Relaxed crystal structures

TiAuSn (F-43m), relaxed in r2SCAN:
{"group": "F-43m", "cell": {"a": 6.346}, "sites": [["Ti", "4b", 0.5, 0.5, 0.5], ["Au", "4c", 0.25, 0.25, 0.25], ["Sn", "4a", 0, 0, 0]]}

LiTiAu2Sn2 (I-42d), relaxed in r2SCAN:
{"group": "I-42d", "cell": {"a": 6.245, "c": 12.927}, "sites": [["Li", "4a", 0, 0, 0], ["Ti", "4b", 0, 0, 0.5], ["Au", "8d", 0.2671, 0.25, 0.125], ["Sn", "8c", 0, 0, 0.242]]}

LiZrAu2Sn2 (I-42d), relaxed in r2SCAN:
{"group": "I-42d", "cell": {"a": 6.397, "c": 12.989}, "sites": [["Li", "4a", 0, 0, 0], ["Zr", "4b", 0, 0, 0.5], ["Au", "8d", 0.2535, 0.25, 0.125], ["Sn", "8c", 0, 0, 0.2447]]}

NaZrAu2Sn2 (I-42d), relaxed in r2SCAN:
{"group": "I-42d", "cell": {"a": 6.465, "c": 13.336}, "sites": [["Na", "4a", 0, 0, 0], ["Zr", "4b", 0, 0, 0.5], ["Au", "8d", 0.2668, 0.25, 0.125], ["Sn", "8c", 0, 0, 0.2438]]}

MgNbAu2Sn2 (I-42d), relaxed in r2SCAN:
{"group": "I-42d", "cell": {"a": 6.423, "c": 12.691}, "sites": [["Mg", "4a", 0, 0, 0], ["Nb", "4b", 0, 0, 0.5], ["Au", "8d", 0.246, 0.25, 0.125], ["Sn", "8c", 0, 0, 0.251]]}

Ca2ZrAu3Sn3 (Imm2), relaxed in r2SCAN:
{"group": "Imm2", "cell": {"a": 4.694, "b": 14.158, "c": 6.659}, "sites": [["Zr", "2a", 0, 0, 0], ["Ca", "4d", 0, 0.332, 0.0012], ["Au", "4d", 0, 0.1587, 0.2414], ["Au", "2b", 0, 0.5, 0.2651], ["Sn", "2a", 0, 0, 0.5109], ["Sn", "4d", 0, 0.3337, 0.4975]]}

TiAgAu2Sn2 (I-42d), relaxed in r2SCAN:
{"group": "I-42d", "cell": {"a": 6.251, "c": 13.248}, "sites": [["Ag", "4a", 0, 0, 0], ["Ti", "4b", 0, 0, 0.5], ["Au", "8d", 0.2791, 0.25, 0.125], ["Sn", "8c", 0, 0, 0.2396]]}

LiTiAu2Sn2 (P-4m2), no spin, relaxed in r2SCAN:
{"group": "P-4m2", "cell": {"a": 4.501, "c": 6.207}, "sites": [["Li", "1a", 0, 0, 0], ["Ti", "1c", 0.5, 0.5, 0.5], ["Sn", "1b", 0.5, 0.5, 0], ["Sn", "1d", 0, 0, 0.5], ["Au", "2g", 0, 0.5, 0.2578]]}

Ti2Au3Sn3 (Imm2), relaxed in r2SCAN:
{"group": "Imm2", "cell": {"a": 4.414, "b": 13.64, "c": 6.166}, "sites": [["Ti", "4d", 0, 0.3322, 0], ["Au", "4d", 0, 0.1765, 0.259], ["Au", "2b", 0, 0.5, 0.221], ["Sn", "2a", 0, 0, 0.4625], ["Sn", "4d", 0, 0.3471, 0.4987]]}
